Relaxed surfaces of Si9N11 (P6/m)

Miller indices refer to the conventional cell with roughly a = 19.6 Å, c = 2.9 Å. A slab's termination, or an adsorbate's site, needn't be the most stable one. Unless it was free, the lattice is the bulk crystal's, which may come from another functional.

A (10-10) slab (44 N and 36 Si atoms), relaxed in r2SCAN:
80
Lattice="2.9069 0 0 0 19.6894 0 0 0 30.8389" pbc="T T F"
Si 1.453 6.078 7.334
Si 1.453 13.409 7.652
N 0 5.178 7.798
N 0 12.58 8.213
N 1.453 7.433 8.463
N 1.453 14.895 8.589
Si 0 4.589 9.448
Si 0 7.499 9.408
Si 0 15.103 9.513
N 1.453 3.658 9.715
Si 0 12.218 9.941
N 0 16.687 10.222
N 1.453 11.343 10.311
N 0 6.054 10.416
N 0 8.925 10.381
N 0 13.792 10.701
Si 1.453 9.714 10.922
N 0 1.566 11.123
Si 1.453 2.541 11.059
Si 1.453 17.205 11.052
N 1.453 18.909 11.398
Si 0 0.022 11.922
Si 0 6.278 12.129
Si 0 13.86 12.436
N 1.453 7.104 12.587
N 1.453 9.851 12.643
Si 1.453 3.805 12.951
N 0 4.766 12.996
N 0 12.241 13.024
N 1.453 14.623 13.024
Si 1.453 16.352 13.162
Si 1.453 11.385 13.425
N 0 0.157 13.685
Si 1.453 8.456 13.657
N 0 16.944 13.925
N 1.453 2.578 14.176
Si 0 1.696 14.533
N 0 8.418 14.604
Si 0 18.464 14.767
N 1.453 11.057 15.126
N 1.453 18.477 15.713
Si 0 11.07 16.072
N 0 1.427 16.235
Si 0 8.149 16.306
N 1.453 7.266 16.663
N 0 12.591 16.913
Si 1.453 1.389 17.182
N 0 9.688 17.154
Si 1.453 18.149 17.414
Si 1.453 13.182 17.677
N 0 5.079 17.843
N 1.453 14.911 17.815
N 0 17.293 17.815
Si 1.453 6.039 17.888
N 1.453 19.683 18.196
N 1.453 2.741 18.252
Si 0 15.675 18.403
Si 0 3.567 18.71
Si 0 9.823 18.917
N 1.453 10.625 19.441
N 0 8.278 19.716
Si 1.453 7.304 19.78
Si 1.453 12.33 19.787
Si 1.453 0.131 19.917
N 0 15.743 20.138
N 0 3.791 20.423
N 0 0.919 20.458
N 1.453 18.191 20.528
N 0 12.848 20.617
Si 0 17.316 20.898
N 1.453 6.187 21.124
Si 0 14.432 21.326
Si 0 2.346 21.431
Si 0 5.255 21.391
N 1.453 14.639 22.25
N 1.453 2.412 22.376
N 0 16.954 22.626
N 0 4.666 23.041
Si 1.453 16.125 23.187
Si 1.453 3.766 23.505

A (30-31) slab (176 N and 144 Si atoms), relaxed in r2SCAN:
320
Lattice="19.6894 0 0 9.8447 19.1522 0 0 0 25.3036" pbc="T T F"
N 8.559 15.268 6.955
N 12.629 8.031 7.326
N 5.096 7.948 7.554
Si 9.895 14.646 7.604
N 25.954 16.967 7.592
Si 12.44 16.597 7.762
N 18.248 16.936 7.758
N 14.679 0.353 7.9
N 9.799 12.951 7.906
Si 27.395 16.343 7.869
N 15.254 3.251 7.966
Si 13.949 7.376 7.967
N 10.636 10.31 7.987
Si 16.527 9.28 8.12
N 22.548 9.776 8.131
N 12.597 12.703 8.088
N 13.878 5.663 8.243
Si 6.442 7.283 8.175
N 7.339 3.011 8.272
N 16.644 5.798 8.332
Si 11.611 8.884 8.314
Si 19.599 16.287 8.316
N 6.521 0.081 8.363
Si 12.072 2.069 8.38
Si 23.957 9.07 8.43
Si 11.193 11.897 8.448
N 10.97 15.71 8.438
N 9.008 5.468 8.471
N 6.239 5.577 8.472
Si 25.016 18.017 8.476
Si 15.06 1.78 8.582
N 10.11 8.05 8.638
N 20.511 11.996 8.622
N 19.571 14.6 8.574
Si 4.098 2.183 8.675
Si 15.431 4.732 8.672
Si 9.139 9.416 8.655
Si 8.422 12.453 8.741
N 22.313 14.545 8.687
N 15.004 8.489 8.8
Si 17.268 17.788 8.789
Si 7.725 4.529 8.895
Si 12.432 5.098 8.914
N 23.46 17.169 8.884
Si 7.029 1.598 8.968
N 7.496 8.411 8.958
Si 25.335 13.712 9.038
N 14.91 14.312 8.996
N 13.061 17.671 9.025
Si 22.149 18.171 9.046
Si 14.775 18.431 8.975
Si 21.517 10.637 9.091
Si 21.017 13.613 9.099
Si 13.429 13.661 9.121
Si 4.766 5.15 9.179
N 15.736 17.032 9.155
N 20.642 17.373 9.166
N 19.019 7.203 9.318
N 8.359 10.883 9.288
Si 18.998 11.109 9.261
Si 9.809 6.552 9.407
Si 17.529 6.607 9.416
N 17.237 10.327 9.372
Si 18.224 14.077 9.43
N 28.119 16.647 9.424
N 12.025 0.662 9.501
N 12.152 3.51 9.473
Si 21.831 6.427 9.613
N 20.037 9.799 9.569
N 7.374 13.457 9.583
N 4.45 0.825 9.733
N 4.406 3.59 9.736
Si 23.19 15.554 9.656
N 11.501 6.169 9.8
N 12.419 9.323 9.865
Si 15.601 15.49 9.926
Si 9.966 15.987 9.877
N 4.973 9.4 9.99
N 18.349 12.556 10.042
N 3.878 6.27 10.068
N 25.828 18.363 10.052
Si 14.019 8.747 10.233
N 11.082 11.871 10.223
N 24.764 14.889 10.191
N 15.039 1.765 10.339
Si 19.781 8.259 10.32
N 17.269 15.109 10.313
N 18.122 18.167 10.324
Si 6.489 8.642 10.414
N 15.308 4.646 10.486
N 22.376 11.233 10.557
N 12.655 14.159 10.617
N 9.77 14.378 10.598
Si 27.012 17.279 10.634
N 7.374 1.575 10.659
N 7.692 4.52 10.713
Si 12.388 17.471 10.684
Si 19.718 17.643 10.678
N 21.348 7.617 10.781
Si 11.493 10.338 10.91
N 20.947 13.609 10.9
N 10.682 17.149 10.907
N 9.112 6.921 11.017
N 16.778 6.979 10.956
N 13.88 7.119 10.951
Si 16.499 10.227 11.017
Si 8.492 10.667 11.036
Si 11.17 13.379 11.021
Si 15.114 0.226 11.097
N 6.28 7.029 11.142
Si 8.218 13.709 11.103
Si 14.731 3.213 11.217
Si 12.514 3.46 11.243
N 9.898 9.654 11.187
N 14.76 9.955 11.231
Si 23.551 10.101 11.166
N 22.433 16.019 11.214
Si 12.053 0.517 11.252
Si 15.324 6.144 11.309
Si 12.267 6.512 11.317
Si 7.432 0.032 11.442
Si 4.42 0.488 11.431
N 19.629 16.061 11.37
Si 7.099 3.099 11.468
Si 4.889 3.404 11.461
Si 7.725 6.047 11.502
Si 13.218 15.543 11.539
Si 25.731 15.634 11.466
N 14.927 15.755 11.533
N 23.347 18.707 11.486
Si 4.672 6.44 11.602
N 7.196 9.699 11.569
Si 21.388 12.125 11.646
Si 21.059 15.107 11.707
N 15.654 18.582 11.741
N 20.506 18.754 11.736
Si 18.41 12.35 11.767
Si 18.083 15.413 11.82
N 12.818 18.779 11.756
Si 17.333 8.33 11.895
N 19.025 8.579 11.881
N 8.466 12.168 11.853
N 11.915 2.042 12.048
Si 9.821 8.109 12.02
Si 22.274 8.446 12.001
N 27.904 17.908 12.02
N 12.185 4.954 12.124
N 19.83 11.367 12.095
N 16.943 11.529 12.125
N 26.948 14.598 12.195
N 4.328 1.988 12.264
N 11.458 7.653 12.341
Si 23.234 17.117 12.274
N 4.587 4.869 12.355
N 12.3 10.612 12.435
Si 9.801 17.335 12.41
Si 15.594 16.978 12.544
N 15.874 0.498 12.624
N 24.46 10.69 12.579
N 18.377 13.882 12.566
N 23.505 7.444 12.679
N 11.157 13.212 12.738
N 24.764 16.404 12.725
Si 13.94 10.116 12.759
N 15.102 3.073 12.948
Si 19.733 9.759 12.894
N 17.234 16.482 12.869
N 8.231 0.289 12.963
N 15.362 5.953 13.04
Si 6.3 9.977 13.029
N 22.275 12.496 13.108
N 7.504 2.988 13.18
N 12.591 15.565 13.178
N 9.704 15.727 13.209
N 7.775 5.9 13.255
N 21.32 9.186 13.284
Si 26.95 18.648 13.303
Si 19.713 18.985 13.284
N 10.509 18.515 13.423
Si 12.201 18.764 13.409
N 16.716 8.315 13.547
Si 11.451 11.681 13.484
Si 11.124 14.744 13.537
N 21.068 14.926 13.45
N 9.028 8.34 13.568
N 13.88 8.512 13.562
Si 8.476 11.987 13.596
Si 15.018 1.502 13.701
Si 8.146 14.969 13.657
N 22.338 17.395 13.735
Si 11.965 1.895 13.802
Si 14.801 4.537 13.842
Si 12.59 4.843 13.836
N 6.187 8.387 13.817
N 14.607 11.339 13.771
Si 23.492 11.46 13.838
Si 16.316 11.551 13.764
Si 15.27 7.454 13.873
Si 12.257 7.909 13.861
N 9.905 11.033 13.934
Si 7.422 1.429 13.986
Si 4.365 1.798 13.994
Si 7.175 4.482 14.06
Si 4.959 4.729 14.086
Si 7.636 7.425 14.051
N 7.101 11.075 14.09
Si 25.673 16.993 14.137
N 14.774 17.139 14.073
N 19.637 17.44 14.117
N 13.409 0.913 14.162
Si 4.575 7.716 14.207
Si 21.316 13.385 14.2
N 2.912 0.962 14.347
N 10.578 1.021 14.287
Si 18.364 13.715 14.282
Si 21.043 16.427 14.267
Si 13.035 16.867 14.287
N 5.809 0.823 14.353
N 18.852 9.945 14.397
N 8.587 13.485 14.404
Si 18.041 16.756 14.394
N 18.031 0.325 14.523
N 11.997 3.422 14.591
N 12.315 6.366 14.644
Si 9.816 9.451 14.626
Si 17.146 9.623 14.62
Si 22.212 9.815 14.669
N 19.764 12.716 14.705
N 16.879 12.935 14.687
N 26.847 15.861 14.747
N 4.381 3.296 14.817
Si 23.045 18.452 14.889
N 4.651 6.177 14.965
N 11.412 8.927 14.98
N 12.265 11.985 14.991
Si 9.753 18.835 14.984
N 24.46 12.205 15.113
N 18.452 15.223 15.08
Si 15.515 18.347 15.071
N 15.811 1.672 15.236
N 23.396 8.731 15.252
N 11.185 14.538 15.262
N 24.561 17.694 15.314
Si 19.568 11.107 15.426
Si 13.934 11.604 15.377
N 17.115 17.771 15.438
N 8.188 1.772 15.503
N 15.284 4.352 15.568
N 15.239 7.117 15.57
Si 6.344 11.54 15.647
Si 17.548 1.515 15.691
N 22.16 13.637 15.721
N 9.497 17.295 15.734
N 7.538 4.431 15.831
N 7.664 7.28 15.803
Si 2.16 1.334 15.887
Si 9.88 1.39 15.896
N 21.105 10.447 15.88
Si 11.31 13.017 15.873
N 12.297 16.767 15.931
N 0.67 0.739 15.985
Si 10.536 15.985 16.043
N 21.175 16.211 16.015
Si 14.924 2.792 16.124
N 8.892 9.721 16.137
N 13.798 10.062 16.149
Si 16.106 13.433 16.183
Si 8.517 13.481 16.204
Si 27.707 16.457 16.213
Si 12.66 6.344 16.336
Si 14.759 8.663 16.328
Si 7.385 8.923 16.258
N 16.473 9.423 16.278
N 14.624 12.782 16.307
Si 23.888 13.382 16.266
N 22.038 18.683 16.346
Si 7.257 2.844 16.389
Si 11.964 3.413 16.408
N 6.074 9.925 16.42
Si 12.266 9.306 16.515
N 14.53 18.605 16.504
Si 4.259 3.21 16.632
Si 15.592 5.759 16.628
N 7.221 12.549 16.616
Si 21.112 14.641 16.563
Si 20.395 17.678 16.649
Si 4.63 6.162 16.721
N 9.963 12.494 16.73
N 9.023 15.098 16.682
N 19.424 19.044 16.666
N 13.45 2.365 16.831
N 10.681 2.474 16.832
Si 24.207 9.077 16.827
Si 7.618 5.873 16.924
N 13.169 7.86 16.941
N 18.564 11.384 16.865
Si 18.341 15.197 16.856
Si 25.266 18.024 16.874
N 3.046 2.144 16.971
N 12.35 4.931 17.031
Si 9.935 10.807 16.988
Si 17.923 18.21 16.989
Si 13.247 0.659 17.129
N 5.811 2.279 17.06
N 16.937 14.391 17.216
N 26.676 17.318 17.173
Si 13.007 17.814 17.183
Si 5.74 0.565 17.336
N 4.436 4.691 17.338
N 18.898 16.784 17.317
N 5.011 7.589 17.404
Si 21.829 10.751 17.435
N 19.735 14.143 17.397
N 11.287 10.158 17.545
Si 17.094 10.497 17.542
N 23.27 10.127 17.711
Si 19.639 12.448 17.7
N 24.438 19.146 17.75
N 16.905 19.063 17.977
N 20.975 11.826 18.349

A (12-31) slab (176 N and 144 Si atoms), relaxed in r2SCAN:
320
Lattice="19.9029 0 0 -8.89 18.5052 0 0 0 25.8362" pbc="T T F"
N 10.052 14.575 7.038
N 12.063 9.507 7.087
N 8.16 2.23 7.448
N 13.869 11.815 7.426
N -0.838 17.727 7.374
N 6.004 7.124 7.511
Si 11.354 13.718 7.468
Si -5.657 14.863 7.52
N 11.097 12.024 7.588
N 8.908 5.222 7.778
N 10.778 7.287 7.824
Si 12.29 8.093 7.814
Si 12.564 10.925 7.834
Si 7.361 6.199 7.888
Si 8.244 0.712 8.023
N 8.112 16.556 7.999
N 6.606 4.582 8.113
N -4.093 13.625 8.11
Si 9.45 15.674 8.102
N -2.72 16.027 8.149
Si 8.17 3.692 8.21
Si -0.977 16.277 8.221
Si 4.767 1.421 8.331
Si 9.601 8.386 8.27
N 3.978 9.225 8.273
N 12.601 14.453 8.346
Si 5.297 8.29 8.422
Si 9.817 11.566 8.544
Si -4.894 12.19 8.548
Si -3.993 17.013 8.454
Si 10.407 5.701 8.602
N 11.866 4.963 8.716
N 8.228 7.603 8.691
N -1.016 14.44 8.687
Si -2.772 14.39 8.824
N -5.39 16.22 8.827
N 15.908 3.26 8.917
N 9.57 9.958 8.94
N 15.15 0.281 8.992
Si 5.271 4.261 8.995
N 13.46 7.976 9.052
N 16.747 6.331 9.223
Si 7.249 17.322 9.175
N 2.465 11.72 9.34
N 4.424 14.08 9.333
N -3.777 18.488 9.259
Si 15.076 7.161 9.443
Si 3.193 10.122 9.401
Si 7.224 12.945 9.363
N 0.362 16.637 9.397
N 5.069 2.67 9.529
Si -3.615 10.291 9.54
N 1.679 14.338 9.502
Si 15.706 1.795 9.558
N 12.524 10.682 9.648
N 8.996 12.572 9.607
N 10.331 15.732 9.605
Si 1.895 15.994 9.569
Si 16.002 4.746 9.678
N 14.479 5.568 9.655
Si 2.859 5.825 9.709
N -0.203 7.264 9.663
N 5.773 16.53 9.711
N 8.389 0.73 9.767
Si 3.07 13.291 9.807
Si 4.799 17.924 9.809
Si 12.353 2.202 9.928
N 8.605 3.601 9.949
N 1.568 9.476 9.91
Si 11.785 14.802 9.856
Si 12.856 5.065 10.037
N 4.558 5.369 10.043
Si -1.735 6.909 10.024
N 6.015 8.534 9.996
Si 0.028 13.948 10.001
N -4.16 8.684 10.095
N 3.053 17.117 10.139
Si 7.481 7.709 10.236
N -5.472 12.596 10.205
N 9.891 6.053 10.286
Si 12.738 9.094 10.271
Si 5.411 14.948 10.318
Si 1.221 11.082 10.35
N -2.424 10.845 10.486
N 11.525 13.195 10.515
Si -5.605 15.925 10.535
Si -0.371 17.707 10.52
Si 1.019 7.968 10.587
N 11.122 8.515 10.62
N 6.976 14.131 10.609
N -3.047 14.326 10.57
N 8.334 17.669 10.572
N 13.238 0.852 10.707
Si 8.145 2.14 10.727
Si 9.779 9.593 10.706
Si 12.868 12.049 10.656
N 0.132 12.343 10.744
N 7.182 6.047 10.763
N 12.931 3.523 10.917
Si 8.653 5.052 10.871
N 2.53 7.028 10.911
N 4.116 10.507 10.919
N -1.986 17.081 10.895
Si -3.463 18.044 10.942
Si -4.7 13.919 11.016
N -7.244 15.723 11.019
Si 9.452 16.401 10.969
Si 5.93 2.429 11.077
Si 9.981 12.633 11.051
N 16.274 1.665 11.178
Si 10.928 6.918 11.316
N 8.432 8.709 11.281
Si 5.141 9.21 11.326
N 16.626 4.57 11.357
Si 5.637 5.461 11.418
N 12.467 6.197 11.369
N -0.458 14.857 11.428
Si -2.079 15.403 11.491
N -4.806 17.121 11.529
N 10.026 11.005 11.633
N 3.141 13.11 11.58
N -2.047 7.032 11.704
Si 16.514 0.086 11.826
Si 15.236 8.643 11.754
N 13.605 9.196 11.756
Si 8.107 14.788 11.773
Si 2.312 17.252 11.792
N 5.465 0.979 11.879
N 0.685 17.868 11.868
Si -2.186 10.268 12.035
N 4.856 15.319 11.971
Si 16.062 3.112 12.104
N 5.764 3.849 12.088
Si 3.734 7.622 12.086
Si 3.37 11.518 12.093
N 15.114 6.947 12.204
Si 16.612 6.016 12.292
N 0.501 8.28 12.256
N 1.61 10.899 12.312
N 9.294 13.609 12.272
N 2.093 15.592 12.252
N 10.529 16.775 12.348
Si 13.516 0.488 12.353
N 8.778 1.943 12.365
Si 13.837 3.385 12.396
N 12.902 11.782 12.376
N 6.045 17.958 12.354
Si 0.162 12.105 12.483
Si 3.44 14.515 12.481
N 8.928 4.776 12.55
N 4.903 6.427 12.625
Si -1.195 8.272 12.565
Si 12.044 15.966 12.607
Si 13.514 6.324 12.713
N -3.744 9.727 12.72
N 6.198 9.663 12.663
N -5.013 13.767 12.757
Si 0.549 15.01 12.8
N 10.289 7.113 12.923
Si 7.737 8.894 12.865
N 3.271 18.096 12.913
Si 13.011 10.199 13.036
Si 5.824 16.315 12.971
Si 8.936 0.379 13.123
N -1.33 11.442 13.079
N -2.598 15.482 13.116
N 17.547 0.276 13.211
Si 1.516 9.243 13.23
N 7.362 15.546 13.173
N 13.522 1.927 13.286
Si -5.148 16.936 13.271
Si 8.613 3.319 13.44
Si 10.12 10.694 13.356
Si 13.398 13.104 13.353
Si 5.838 0.688 13.545
N 13.672 4.76 13.472
Si 8.935 6.215 13.483
N 7.515 7.251 13.482
N 3.031 8.434 13.489
N 0.659 13.427 13.46
N 11.95 14.31 13.524
N 11.467 9.617 13.584
N 4.267 11.599 13.564
N -6.844 16.929 13.58
N -1.554 18.262 13.632
N 16.686 2.855 13.749
Si 6.389 3.591 13.732
Si 10.191 13.691 13.743
Si 9.826 17.587 13.75
Si -4.157 14.941 13.801
N 8.704 9.889 13.865
N 16.986 5.724 13.957
Si 5.936 6.618 14.011
N 12.875 7.341 13.968
Si 11.248 7.957 14.044
Si 5.454 10.421 14.063
N -0.045 16.013 14.08
Si -1.676 16.566 14.082
N -4.295 18.176 14.132
N 3.534 14.204 14.203
N -1.537 8.087 14.307
Si -4.264 9.805 14.345
N 10.419 12.098 14.257
Si 16.813 1.242 14.419
N 14.018 10.352 14.408
N 9.984 0.507 14.467
N 5.825 2.133 14.48
Si 8.42 15.999 14.51
Si 2.632 18.291 14.52
N 5.129 16.5 14.555
N 6.176 5.039 14.659
Si 16.52 4.274 14.759
N 0.902 9.486 14.817
Si -1.643 11.29 14.82
Si 3.58 12.576 14.785
N 9.519 3.18 14.919
Si -2.88 7.164 14.894
N 15.546 8.128 14.942
Si 4.109 8.807 14.867
N 9.444 14.702 14.917
N 11.03 18.18 14.925
Si 13.797 1.652 14.965
N 15.269 0.656 15.073
Si 14.305 4.564 15.109
N 9.213 5.852 15.129
N 13.428 12.865 15.092
Si 3.781 15.616 15.13
N 6.584 11.077 15.227
Si 0.692 13.159 15.18
N 2.438 16.693 15.216
Si -7.362 17.241 15.249
N 5.226 7.539 15.264
Si 13.931 7.502 15.316
Si -0.738 9.283 15.301
N -3.296 10.883 15.266
N 2.035 12.014 15.322
N -3.919 14.363 15.35
Si 8.149 10.261 15.518
Si 12.339 14.127 15.486
N 12.56 0.651 15.551
N -0.871 12.613 15.631
Si 0.822 16.115 15.565
Si 6.079 17.5 15.6
N 10.507 8.091 15.697
N -2.182 16.525 15.741
N 17.893 1.334 15.793
Si 9.595 1.638 15.799
Si 13.532 11.261 15.835
N 7.545 16.675 15.84
Si -4.608 18.299 15.812
N 13.845 3.103 15.888
Si 10.097 4.502 15.908
N 11.992 15.732 15.926
Si 8.761 7.285 16.028
Si 1.775 10.407 15.98
Si 10.49 11.918 16.029
Si -0.312 0.878 16.127
N 14.061 5.973 16.069
N 7.788 8.679 16.125
N 7.972 1.136 16.182
Si 6.448 1.958 16.158
N 3.229 9.477 16.231
N 4.565 12.636 16.229
N 1.037 14.526 16.188
N -6.139 17.945 16.173
N 17.381 4.033 16.307
Si 6.744 4.908 16.279
Si 11.665 9.215 16.267
N 11.881 10.871 16.334
Si -2.727 14.918 16.296
N 13.198 8.571 16.439
Si 10.367 15.087 16.435
Si -1.516 18.047 16.394
N 9.136 11.129 16.503
Si 6.336 12.263 16.473
N 11.095 13.488 16.496
N 5.703 0.373 16.613
N -2.566 6.72 16.577
Si 6.311 7.886 16.661
Si 17.179 2.442 16.841
N 7.3 6.422 16.844
N 0.1 17.232 16.784
N 6.542 3.444 16.919
N 3.99 15.251 16.896
N -0.953 8.989 17.009
Si -3.571 10.818 17.013
N 10.585 1.741 17.12
N 14.576 10.769 17.149
N 5.333 17.606 17.145
Si 12.043 1.003 17.234
Si -1.449 13.019 17.288
Si 3.743 13.643 17.292
Si -2.349 8.196 17.382
Si 8.264 16.918 17.414
Si -2.22 5.282 17.506
N 0.959 10.755 17.49
Si 14.281 3.012 17.626
Si 14.537 8.931 17.616
N 9.582 15.983 17.563
Si 3.959 16.822 17.566
N 15.844 2.121 17.723
N -3.622 9.182 17.687
Si 4.11 9.535 17.735
N -2.249 11.584 17.726
Si 14.206 5.992 17.813
N 5.449 8.653 17.837
Si 15.089 0.505 17.948
Si 0.996 14.284 18.002
Si 1.27 17.116 18.023
N 2.783 17.922 18.012
N 13.543 1.482 18.058
N 2.464 13.185 18.248
Si -0.686 10.345 18.316
N 7.557 18.085 18.325
N 14.29 4.473 18.388
Si 2.206 11.49 18.368
N -0.309 13.393 18.411
N 14.399 7.481 18.462
N 1.497 15.702 18.749
N 3.508 10.633 18.799
